Relaxed structures from a DFT study of MoO2Cl adsorbed on Mo(110)

They can include metastable forms and reference structures, such as a clean host or a free molecule. Learned potentials proposed many of the starting structures, and made any amorphous part.

A slab (ClMo65O2), relaxed in rev-vdW-DF2 with the first 32 atoms held:
68
Lattice="10.9074 0 0 -3.6358 10.2836 0 0 0 25" pbc="T T F"
Mo 0 0 6
Mo 2.727 0 6
Mo 5.454 0 6
Mo 8.181 0 6
Mo -0.909 2.571 6
Mo 1.818 2.571 6
Mo 4.545 2.571 6
Mo 7.272 2.571 6
Mo -1.818 5.142 6
Mo 0.909 5.142 6
Mo 3.636 5.142 6
Mo 6.363 5.142 6
Mo -2.727 7.713 6
Mo 0 7.713 6
Mo 2.727 7.713 6
Mo 5.454 7.713 6
Mo 0.909 1.285 8.226
Mo 3.636 1.285 8.226
Mo 6.363 1.285 8.226
Mo 9.089 1.285 8.226
Mo 0 3.856 8.226
Mo 2.727 3.856 8.226
Mo 5.454 3.856 8.226
Mo 8.181 3.856 8.226
Mo -0.909 6.427 8.226
Mo 1.818 6.427 8.226
Mo 4.545 6.427 8.226
Mo 7.272 6.427 8.226
Mo -1.818 8.998 8.226
Mo 0.909 8.998 8.226
Mo 3.636 8.998 8.226
Mo 6.363 8.998 8.226
Mo 4.544 2.609 10.432
Mo 8.145 7.701 10.432
Mo 1.819 2.578 10.493
Mo 7.268 2.569 10.456
Mo 9.994 2.574 10.462
Mo -1.817 5.146 10.456
Mo 0.921 5.146 10.47
Mo 6.354 5.148 10.463
Mo 3.623 5.156 10.457
Mo 0.008 7.703 10.461
Mo 2.719 7.718 10.476
Mo 5.436 7.72 10.457
Mo -0.899 10.277 10.465
Mo 1.829 10.279 10.461
Mo 4.545 10.271 10.47
Mo 7.266 10.28 10.493
Mo 3.72 1.25 12.595
Mo 6.355 1.301 12.606
Mo 9.028 1.365 12.597
Mo -0.096 3.888 12.597
Mo 5.433 3.863 12.561
Mo 8.141 3.884 12.629
Mo -0.927 6.429 12.606
Mo 1.83 6.356 12.595
Mo 4.532 6.436 12.615
Mo 7.258 6.445 12.561
Mo -1.756 8.931 12.595
Mo 3.707 9.011 12.595
Mo 0.754 1.395 12.749
Mo 2.656 3.781 12.712
Mo 6.41 9.09 12.712
Mo 0.93 8.983 12.758
O 2.333 2.015 14.012
O -2.939 9.983 14.012
Mo -0.844 10.238 14.483
Cl 0.936 8.978 15.348

A slab (ClMo65O2), relaxed in rev-vdW-DF2 with the first 32 atoms held:
68
Lattice="10.9074 0 0 -3.6358 10.2836 0 0 0 25" pbc="T T F"
Mo 0 0 6
Mo 2.727 0 6
Mo 5.454 0 6
Mo 8.181 0 6
Mo -0.909 2.571 6
Mo 1.818 2.571 6
Mo 4.545 2.571 6
Mo 7.272 2.571 6
Mo -1.818 5.142 6
Mo 0.909 5.142 6
Mo 3.636 5.142 6
Mo 6.363 5.142 6
Mo -2.727 7.713 6
Mo 0 7.713 6
Mo 2.727 7.713 6
Mo 5.454 7.713 6
Mo 0.909 1.285 8.226
Mo 3.636 1.285 8.226
Mo 6.363 1.285 8.226
Mo 9.089 1.285 8.226
Mo 0 3.856 8.226
Mo 2.727 3.856 8.226
Mo 5.454 3.856 8.226
Mo 8.181 3.856 8.226
Mo -0.909 6.427 8.226
Mo 1.818 6.427 8.226
Mo 4.545 6.427 8.226
Mo 7.272 6.427 8.226
Mo -1.818 8.998 8.226
Mo 0.909 8.998 8.226
Mo 3.636 8.998 8.226
Mo 6.363 8.998 8.226
Mo -0.895 2.582 10.45
Mo 1.843 2.617 10.411
Mo 5.428 7.696 10.448
Mo 2.727 0.003 10.469
Mo 4.562 2.574 10.452
Mo 7.28 2.574 10.47
Mo -1.8 5.129 10.468
Mo 6.386 5.133 10.476
Mo 0.916 5.157 10.453
Mo 3.644 5.152 10.466
Mo -2.727 7.716 10.483
Mo -0.016 7.72 10.472
Mo 2.698 7.714 10.451
Mo 1.815 10.275 10.471
Mo 4.537 10.251 10.473
Mo 7.251 10.27 10.459
Mo 1.006 1.337 12.55
Mo 3.653 1.277 12.645
Mo 6.233 1.335 12.594
Mo 2.714 3.847 12.566
Mo 5.459 3.857 12.621
Mo -0.895 6.412 12.593
Mo 1.819 6.448 12.605
Mo 4.532 6.439 12.557
Mo 7.302 6.378 12.597
Mo 0.914 9.005 12.609
Mo 9.024 1.288 12.667
Mo -0.002 3.841 12.655
Mo 8.133 3.829 12.659
Mo 6.371 8.937 12.664
Mo 3.646 9.036 12.701
Mo -1.816 8.957 12.765
O 5.058 9.918 13.994
O 7.751 8.817 14.299
Mo 10.752 0.406 14.419
Cl 9.578 2.829 14.735

A slab (ClMo65O2), relaxed in rev-vdW-DF2 with the first 32 atoms held:
68
Lattice="10.9074 0 0 -3.6358 10.2836 0 0 0 25" pbc="T T F"
Mo 0 0 6
Mo 2.727 0 6
Mo 5.454 0 6
Mo 8.181 0 6
Mo -0.909 2.571 6
Mo 1.818 2.571 6
Mo 4.545 2.571 6
Mo 7.272 2.571 6
Mo -1.818 5.142 6
Mo 0.909 5.142 6
Mo 3.636 5.142 6
Mo 6.363 5.142 6
Mo -2.727 7.713 6
Mo 0 7.713 6
Mo 2.727 7.713 6
Mo 5.454 7.713 6
Mo 0.909 1.285 8.226
Mo 3.636 1.285 8.226
Mo 6.363 1.285 8.226
Mo 9.089 1.285 8.226
Mo 0 3.856 8.226
Mo 2.727 3.856 8.226
Mo 5.454 3.856 8.226
Mo 8.181 3.856 8.226
Mo -0.909 6.427 8.226
Mo 1.818 6.427 8.226
Mo 4.545 6.427 8.226
Mo 7.272 6.427 8.226
Mo -1.818 8.998 8.226
Mo 0.909 8.998 8.226
Mo 3.636 8.998 8.226
Mo 6.363 8.998 8.226
Mo 4.53 2.53 10.44
Mo -1.8 5.142 10.442
Mo 3.618 5.142 10.442
Mo -2.712 7.754 10.439
Mo 2.727 0 10.469
Mo 8.181 0 10.485
Mo 10.895 0.015 10.452
Mo 1.806 2.571 10.465
Mo 7.258 2.57 10.491
Mo 9.987 2.582 10.473
Mo 0.909 5.142 10.451
Mo 6.363 5.142 10.457
Mo 0.013 7.713 10.465
Mo 2.739 7.701 10.473
Mo 5.468 7.714 10.491
Mo 1.831 10.269 10.452
Mo 9.179 1.168 12.611
Mo 0.887 1.26 12.617
Mo 3.633 1.278 12.561
Mo -0.05 3.847 12.607
Mo 2.689 3.881 12.606
Mo 5.316 3.852 12.572
Mo -0.87 6.403 12.606
Mo 1.869 6.437 12.607
Mo 7.409 6.43 12.574
Mo -1.815 9.005 12.561
Mo 0.93 9.023 12.617
Mo 3.547 9.116 12.61
Mo 6.41 1.339 12.733
Mo 8.183 3.829 12.714
Mo 4.544 6.454 12.715
Mo 6.317 8.944 12.734
O 6.667 3.049 13.985
O 6.062 7.238 13.985
Mo 6.366 5.141 14.425
Cl 6.409 5.153 16.728

A slab (ClMo65O2), relaxed in rev-vdW-DF2 with the first 32 atoms held:
68
Lattice="10.9074 0 0 -3.6358 10.2836 0 0 0 25" pbc="T T F"
Mo 0 0 6
Mo 2.727 0 6
Mo 5.454 0 6
Mo 8.181 0 6
Mo -0.909 2.571 6
Mo 1.818 2.571 6
Mo 4.545 2.571 6
Mo 7.272 2.571 6
Mo -1.818 5.142 6
Mo 0.909 5.142 6
Mo 3.636 5.142 6
Mo 6.363 5.142 6
Mo -2.727 7.713 6
Mo 0 7.713 6
Mo 2.727 7.713 6
Mo 5.454 7.713 6
Mo 0.909 1.285 8.226
Mo 3.636 1.285 8.226
Mo 6.363 1.285 8.226
Mo 9.089 1.285 8.226
Mo 0 3.856 8.226
Mo 2.727 3.856 8.226
Mo 5.454 3.856 8.226
Mo 8.181 3.856 8.226
Mo -0.909 6.427 8.226
Mo 1.818 6.427 8.226
Mo 4.545 6.427 8.226
Mo 7.272 6.427 8.226
Mo -1.818 8.998 8.226
Mo 0.909 8.998 8.226
Mo 3.636 8.998 8.226
Mo 6.363 8.998 8.226
Mo 5.475 0.051 10.433
Mo 9.083 5.122 10.446
Mo 2.737 7.701 10.445
Mo 8.182 7.669 10.445
Mo 0 0.011 10.459
Mo 2.743 0.008 10.462
Mo 8.178 0.011 10.459
Mo -0.903 2.576 10.461
Mo 1.835 2.555 10.491
Mo 4.561 2.572 10.47
Mo 7.29 2.581 10.467
Mo 3.632 5.134 10.453
Mo 6.359 5.132 10.477
Mo 0.883 5.156 10.493
Mo -0.033 7.696 10.456
Mo 5.453 7.711 10.45
Mo 1.017 8.952 12.514
Mo 9.107 1.285 12.608
Mo 2.747 3.837 12.613
Mo 0.001 3.873 12.604
Mo 5.45 3.861 12.58
Mo 8.216 3.876 12.606
Mo 1.885 6.391 12.604
Mo 4.541 6.428 12.611
Mo 7.315 6.434 12.573
Mo -1.926 9.023 12.605
Mo 3.701 8.962 12.605
Mo 6.331 9.001 12.596
Mo 6.369 1.229 12.653
Mo 0.851 1.314 12.666
Mo 3.628 1.323 12.768
Mo -0.885 6.496 12.924
O 2.18 0.29 13.979
Mo -0.27 8.871 14.513
O -0.596 7.034 14.798
Cl 4.929 0.927 14.888

A slab (ClMo65O2), relaxed in rev-vdW-DF2 with the first 32 atoms held:
68
Lattice="10.9074 0 0 -3.6358 10.2836 0 0 0 25" pbc="T T F"
Mo 0 0 6
Mo 2.727 0 6
Mo 5.454 0 6
Mo 8.181 0 6
Mo -0.909 2.571 6
Mo 1.818 2.571 6
Mo 4.545 2.571 6
Mo 7.272 2.571 6
Mo -1.818 5.142 6
Mo 0.909 5.142 6
Mo 3.636 5.142 6
Mo 6.363 5.142 6
Mo -2.727 7.713 6
Mo 0 7.713 6
Mo 2.727 7.713 6
Mo 5.454 7.713 6
Mo 0.909 1.285 8.226
Mo 3.636 1.285 8.226
Mo 6.363 1.285 8.226
Mo 9.089 1.285 8.226
Mo 0 3.856 8.226
Mo 2.727 3.856 8.226
Mo 5.454 3.856 8.226
Mo 8.181 3.856 8.226
Mo -0.909 6.427 8.226
Mo 1.818 6.427 8.226
Mo 4.545 6.427 8.226
Mo 7.272 6.427 8.226
Mo -1.818 8.998 8.226
Mo 0.909 8.998 8.226
Mo 3.636 8.998 8.226
Mo 6.363 8.998 8.226
Mo 0.024 0.022 10.429
Mo 7.278 2.588 10.429
Mo 3.606 5.117 10.427
Mo 6.366 5.126 10.439
Mo 8.172 0.015 10.459
Mo -0.913 2.58 10.464
Mo 1.819 2.567 10.464
Mo 4.554 2.555 10.465
Mo 0.893 5.145 10.451
Mo 9.079 5.152 10.472
Mo -2.727 7.73 10.486
Mo -0.007 7.71 10.476
Mo 2.724 7.708 10.511
Mo 5.451 7.715 10.457
Mo -0.891 10.276 10.459
Mo 1.834 10.275 10.484
Mo 0.893 1.285 12.568
Mo 3.555 1.311 12.624
Mo 6.34 1.264 12.617
Mo 9.067 1.305 12.593
Mo 2.731 3.85 12.562
Mo 5.489 3.824 12.607
Mo 0.007 3.884 12.616
Mo 8.177 3.909 12.603
Mo 4.579 6.289 12.588
Mo -0.774 6.377 12.608
Mo 6.334 9.115 12.613
Mo 7.303 6.442 12.707
Mo 1.857 6.476 12.724
Mo -1.843 8.94 12.73
Mo 0.747 9.062 12.654
Mo 3.664 8.947 12.774
O 3.37 7.213 14.027
O 7.555 8.107 14.032
Mo 5.479 7.657 14.377
Cl 2.221 9.991 14.571
